Relaxed structures: Fddd TiGe2(001) on Cmcm TiSi2(010)

3 cells of TiGe2(001) on 5 of TiSi2(010), with [100] along [10-1]; the film is strained by +0.0% and −2.9% in the plane and +0.9% along its normal. The learned potential PET-MAD placed the film on the substrate, for up to three pairs of terminations. DFT then relaxed up to 6 Å on each side of the interface, with the rest of the substrate held and the rest of the film rigid, and the same atoms of each slab alone.

The interface (36 Ge, 40 Si and 38 Ti atoms), relaxed in r2SCAN+rVV10:
114
Lattice="3.5224 3.5634 0 -10.5672 7.1268 0 0 0 38.4" pbc="T T F"
Si -0.005 0.892 6.941
Si -3.527 4.456 6.941
Si -0.005 4.456 6.941
Si -7.049 8.019 6.941
Si -3.527 8.019 6.941
Si -1.763 2.679 6.956
Si 1.759 2.679 6.956
Si -8.808 6.242 6.956
Si -5.286 6.242 6.956
Si -1.763 6.242 6.956
Ti -5.286 4.455 8.971
Ti -1.764 4.455 8.971
Ti 1.759 4.455 8.971
Ti -8.809 8.019 8.971
Ti -5.286 8.019 8.971
Si -3.525 2.674 9.457
Si -0.003 2.674 9.457
Si -7.048 6.238 9.457
Si -3.525 6.238 9.457
Si -7.048 9.801 9.457
Si 0 0.89 11.075
Si -3.523 4.454 11.075
Si 0 4.454 11.075
Si -7.045 8.017 11.075
Si -3.523 8.017 11.075
Ti -1.761 2.673 11.694
Ti 1.761 2.673 11.694
Ti -8.806 6.236 11.694
Ti -5.284 6.236 11.694
Ti -1.761 6.236 11.694
Si -3.521 2.673 13.665
Si 0.018 2.681 13.678
Si -5.301 4.454 13.66
Si -1.761 4.455 13.655
Si 1.779 4.455 13.659
Si -7.052 6.231 13.699
Si -3.537 6.228 13.679
Si -8.794 8.02 13.679
Si -5.295 8.015 13.68
Si -7.035 9.804 13.699
Ti -3.557 4.437 15.626
Ti 0.039 4.472 15.624
Ti 0.031 0.902 15.662
Ti -7.044 8.017 15.69
Ti -3.548 8.008 15.665
Si -1.732 2.696 16.191
Si -1.785 6.213 16.191
Si 1.807 2.695 16.332
Si -5.324 6.216 16.34
Si -8.805 6.234 16.396
Si -1.755 4.455 17.793
Si -5.384 4.307 17.883
Si 1.874 4.602 17.884
Si -8.766 8.028 18.012
Si -5.318 8.008 18.021
Ti -3.515 2.672 18.28
Ti 0.079 2.846 18.269
Ti -3.589 6.063 18.273
Ti -6.972 6.172 18.462
Ti -7.113 9.863 18.454
Ge -3.053 4.221 20.368
Ge -0.424 4.68 20.369
Ti -1.228 1.992 20.527
Ge 1.524 2.722 20.466
Ge -5.005 6.179 20.474
Ti -2.245 6.905 20.526
Ge -7.749 5.258 20.677
Ge -9.799 7.194 20.659
Ti -7.019 8.015 20.681
Ti -3.495 2.665 22.654
Ge -0.777 3.45 22.694
Ge 1.931 4.193 22.683
Ge -5.395 4.7 22.687
Ge -2.691 5.447 22.696
Ti 1.192 1.452 22.762
Ge -7.41 6.648 22.831
Ti -4.659 7.442 22.77
Ge -6.623 9.38 22.826
Ge -0.198 1.084 24.937
Ge -2.141 3.047 24.909
Ti 0.599 3.849 24.929
Ti -4.064 5.048 24.931
Ge -1.323 5.85 24.91
Ge -3.265 7.814 24.938
Ti -8.778 6.23 24.982
Ge -6.004 7.027 24.973
Ge -8.028 8.998 24.97
Ge 0.21 2.48 27.134
Ti 2.964 3.261 27.116
Ge -4.486 3.668 27.134
Ti -1.732 4.449 27.116
Ge 1.024 5.228 27.131
Ti -6.429 5.637 27.116
Ge -3.673 6.416 27.131
Ge -8.369 7.603 27.131
Ge -5.661 8.419 27.134
Ti -1.147 2.075 29.33
Ge 1.632 2.86 29.293
Ge -3.065 4.047 29.293
Ge -0.395 4.853 29.293
Ge -7.761 5.235 29.293
Ge -5.092 6.041 29.293
Ti -2.321 6.826 29.33
Ge -9.788 7.229 29.293
Ti -7.018 8.014 29.33
Ti 1.207 1.482 31.376
Ti -3.49 2.67 31.376
Ti -4.664 7.421 31.376
Ge -0.725 3.582 31.539
Ge 1.955 4.135 31.542
Ge -5.422 4.77 31.539
Ge -2.741 5.322 31.542
Ge -7.438 6.51 31.542
Ge -6.596 9.521 31.539

The strained slab of Fddd TiGe2(001) alone (36 Ge and 18 Ti atoms), relaxed in r2SCAN+rVV10:
54
Lattice="3.5224 3.5634 0 -10.5672 7.1268 0 0 0 25.6" pbc="T T F"
Ge -3.205 3.742 7.081
Ge -4.947 6.34 7.083
Ge -0.408 4.874 7.245
Ge 1.643 3.098 7.258
Ge -7.629 5.229 7.263
Ge -9.731 6.996 7.257
Ti -2.31 6.809 7.362
Ti -1.033 2.106 7.455
Ti -7.07 7.996 7.46
Ge -5.395 4.698 9.43
Ti 1.233 1.486 9.454
Ge -0.696 3.53 9.53
Ge 2.014 4.259 9.539
Ge -2.707 5.394 9.45
Ge -7.415 6.584 9.54
Ge -6.585 9.401 9.541
Ti -3.439 2.678 9.563
Ti -4.667 7.403 9.562
Ge -0.113 1.106 11.725
Ge -2.091 3.067 11.738
Ti -4.055 5.049 11.71
Ge -1.328 5.848 11.71
Ge -6.009 7.03 11.741
Ge -3.254 7.817 11.704
Ge -7.991 8.996 11.726
Ti 0.646 3.872 11.75
Ti -8.752 6.227 11.752
Ge -2.471 1.671 13.914
Ge 0.237 2.487 13.917
Ti 2.991 3.268 13.899
Ge -4.459 3.675 13.917
Ti -1.705 4.456 13.899
Ti -6.402 5.644 13.899
Ge -3.645 6.423 13.914
Ge -8.342 7.61 13.914
Ge -5.633 8.426 13.917
Ti -1.119 2.082 16.113
Ge 1.659 2.867 16.076
Ge -3.037 4.054 16.076
Ge -0.368 4.86 16.075
Ge -7.734 5.242 16.076
Ge -5.065 6.048 16.075
Ti -2.294 6.833 16.113
Ge -9.761 7.236 16.075
Ti -6.99 8.021 16.113
Ti 1.234 1.489 18.159
Ti -3.462 2.677 18.159
Ti -4.636 7.428 18.159
Ge -0.698 3.589 18.322
Ge 1.982 4.142 18.325
Ge -5.394 4.777 18.322
Ge -2.714 5.329 18.325
Ge -7.411 6.517 18.325
Ge -6.568 9.528 18.322

The interface (36 Ge, 40 Si and 38 Ti atoms), relaxed in r2SCAN+rVV10:
114
Lattice="3.5224 3.5634 0 -10.5672 7.1268 0 0 0 38.4" pbc="T T F"
Si -5.283 4.452 6.797
Si -1.76 4.452 6.797
Si 1.762 4.452 6.797
Si -8.805 8.015 6.797
Si -5.283 8.015 6.797
Ti -3.522 2.671 7.387
Ti 0 2.671 7.387
Ti -7.045 6.235 7.387
Ti -3.522 6.235 7.387
Ti -7.045 9.798 7.387
Si 0.002 0.893 9.339
Si -3.52 4.457 9.339
Si 0.002 4.457 9.339
Si -7.043 8.02 9.339
Si -3.52 8.02 9.339
Si -1.76 2.675 9.361
Si 1.763 2.675 9.361
Si -8.805 6.238 9.361
Si -5.282 6.238 9.361
Si -1.76 6.238 9.361
Ti -5.284 4.454 11.357
Ti -1.761 4.454 11.357
Ti 1.761 4.454 11.357
Ti -8.806 8.018 11.357
Ti -5.284 8.018 11.357
Si -3.522 2.673 11.929
Si 0 2.673 11.929
Si -7.045 6.236 11.929
Si -3.522 6.236 11.929
Si -7.045 9.799 11.929
Si 0 0.891 13.505
Si -3.522 4.454 13.505
Si 0 4.454 13.505
Si -7.045 8.018 13.505
Si -3.522 8.018 13.505
Ti -1.755 2.669 14.081
Ti 1.761 2.673 14.072
Ti -8.812 6.24 14.081
Ti -5.281 6.228 14.084
Ti -1.763 6.244 14.084
Si -3.51 2.678 16.096
Si 0.012 2.675 16.089
Si -5.284 4.455 16.085
Si -1.75 4.458 16.072
Si 1.767 4.455 16.082
Si -7.056 6.231 16.096
Si -3.522 6.236 16.102
Si -8.812 8.018 16.083
Si -5.295 8.015 16.071
Si -7.056 9.798 16.089
Ti -0.024 4.467 18.014
Ti -7.02 8.005 18.013
Ti 0 0.891 18.082
Ti -3.45 4.434 18.066
Ti -3.595 8.039 18.066
Si -1.712 2.621 18.654
Si -5.248 6.136 18.667
Si -8.855 6.289 18.653
Si -1.796 6.337 18.667
Si 1.762 2.672 18.914
Ge -1.468 4.397 20.44
Ge -5.577 8.077 20.44
Ge 0.19 2.22 20.708
Ge -4.239 3.57 20.706
Ge -6.327 5.34 20.706
Ti -3.522 6.237 20.72
Ge -7.234 10.254 20.709
Ti 1.194 4.931 20.774
Ti -8.238 7.541 20.773
Ti -1.178 5.609 22.843
Ti -5.864 6.865 22.843
Ge -1.966 2.88 22.914
Ge 0.782 3.652 22.946
Ge -3.903 4.869 22.93
Ge -8.598 6.03 22.914
Ge -3.139 7.605 22.93
Ge -7.824 8.821 22.945
Ti 0.001 0.892 22.966
Ge -3.332 2.469 25.082
Ti -0.583 3.258 25.129
Ge 2.156 4.062 25.133
Ti -5.282 4.454 25.112
Ge -2.52 5.257 25.112
Ge -7.232 6.441 25.082
Ge -4.521 7.216 25.111
Ge -9.197 8.411 25.132
Ti -6.459 9.214 25.129
Ge -0.991 1.892 27.303
Ti 1.763 2.673 27.285
Ti -2.934 3.861 27.285
Ge -0.177 4.64 27.3
Ge -4.874 5.828 27.3
Ge -2.165 6.643 27.303
Ge -9.57 7.015 27.3
Ge -6.862 7.831 27.303
Ti -4.108 8.612 27.285
Ge 0.431 2.272 29.462
Ge -4.266 3.459 29.462
Ge -1.596 4.265 29.462
Ti 1.175 5.051 29.499
Ge -6.293 5.453 29.462
Ti -3.522 6.238 29.499
Ti -8.219 7.426 29.499
Ge -5.44 8.211 29.462
Ge -7.467 10.204 29.462
Ti 0.006 0.895 31.545
Ti -1.168 5.646 31.545
Ti -5.865 6.834 31.545
Ge -1.926 2.994 31.708
Ge 0.754 3.547 31.711
Ge -3.942 4.735 31.711
Ge -8.639 5.922 31.711
Ge -3.1 7.745 31.708
Ge -7.797 8.933 31.708

The interface (36 Ge, 40 Si and 38 Ti atoms), relaxed in r2SCAN+rVV10:
114
Lattice="3.5224 3.5634 0 -10.5672 7.1268 0 0 0 38.4" pbc="T T F"
Ti -0.003 0.891 6.973
Ti -3.526 4.454 6.973
Ti -0.003 4.454 6.973
Ti -7.048 8.017 6.973
Ti -3.526 8.017 6.973
Si -1.764 2.673 7.156
Si 1.758 2.673 7.156
Si -8.809 6.236 7.156
Si -5.287 6.236 7.156
Si -1.764 6.236 7.156
Si -5.284 4.453 8.884
Si -1.762 4.453 8.884
Si 1.76 4.453 8.884
Si -8.807 8.016 8.884
Si -5.284 8.016 8.884
Ti -3.522 2.67 9.553
Ti 0.001 2.67 9.553
Ti -7.044 6.234 9.553
Ti -3.522 6.234 9.553
Ti -7.044 9.797 9.553
Si 0 0.891 11.506
Si -1.761 2.673 11.513
Si 1.761 2.673 11.513
Si -3.522 4.454 11.506
Si 0 4.454 11.506
Si -8.806 6.236 11.513
Si -5.284 6.236 11.513
Si -1.761 6.236 11.513
Si -7.045 8.018 11.506
Si -3.522 8.018 11.506
Ti -5.284 4.454 13.493
Ti -1.761 4.454 13.493
Ti 1.761 4.454 13.493
Ti -8.806 8.018 13.493
Ti -5.284 8.018 13.493
Si -3.533 2.675 14.022
Si 0.011 2.671 14.023
Si -7.045 6.237 14.115
Si -3.535 6.253 14.075
Si -7.032 9.782 14.075
Si 0.004 0.884 15.628
Si -3.527 4.461 15.628
Si 0.001 4.455 15.628
Si -7.045 8.02 15.714
Si -3.52 8.016 15.713
Ti -1.76 2.674 16.079
Ti 1.744 2.678 16.219
Ti -1.744 6.229 16.224
Ti -8.803 6.226 16.36
Ti -5.285 6.247 16.364
Si -1.73 4.389 18.127
Si 1.736 4.52 18.122
Si -3.469 2.634 18.183
Si -0.047 2.712 18.185
Si -5.231 4.386 18.245
Si -3.453 6.205 18.235
Si -8.844 8.095 18.243
Si -7.108 9.848 18.23
Si -5.288 8.025 18.45
Si -7.041 6.235 18.538
Ti -1.741 2.686 20.348
Ge 0.282 0.669 20.444
Ge -3.767 4.722 20.437
Ti -3.02 7.513 20.449
Ti -7.508 8.551 20.441
Ge 0.997 3.486 20.49
Ge -0.954 5.454 20.492
Ge -8.462 5.872 20.709
Ge -5.594 6.635 20.711
Ti 0.623 2.095 22.737
Ti -4.094 3.288 22.729
Ge -1.37 4.061 22.697
Ge 1.419 4.88 22.695
Ge -3.289 6.048 22.737
Ge -7.229 10.024 22.735
Ge -6.063 5.22 22.794
Ge -7.981 7.287 22.792
Ti -5.259 8.035 22.833
Ge -0.751 1.707 24.945
Ge -2.722 3.67 24.944
Ti 0.026 4.47 24.924
Ge 1.97 2.498 24.952
Ti -4.662 5.66 24.962
Ge -1.918 6.444 24.951
Ti -9.377 6.844 24.962
Ge -6.622 7.643 24.992
Ge -3.895 8.425 24.991
Ge -3.089 2.28 27.148
Ti 2.374 3.877 27.132
Ti -2.323 5.065 27.132
Ti -7.019 6.253 27.132
Ge -4.263 7.031 27.148
Ge -8.96 8.219 27.148
Ge -0.38 3.096 27.15
Ge -5.077 4.284 27.15
Ge -6.251 9.035 27.15
Ge 0.188 0.718 29.309
Ti -1.737 2.691 29.346
Ge 1.041 3.475 29.309
Ge -3.655 4.663 29.309
Ge -0.986 5.469 29.309
Ge -8.352 5.851 29.309
Ge -5.682 6.657 29.309
Ti -2.912 7.442 29.346
Ti -7.608 8.63 29.346
Ti 0.616 2.098 31.392
Ti -4.08 3.286 31.392
Ti -5.254 8.037 31.392
Ge -1.316 4.198 31.555
Ge 1.365 4.75 31.558
Ge -6.012 5.385 31.555
Ge -3.332 5.938 31.558
Ge -8.028 7.126 31.558
Ge -7.186 10.137 31.555
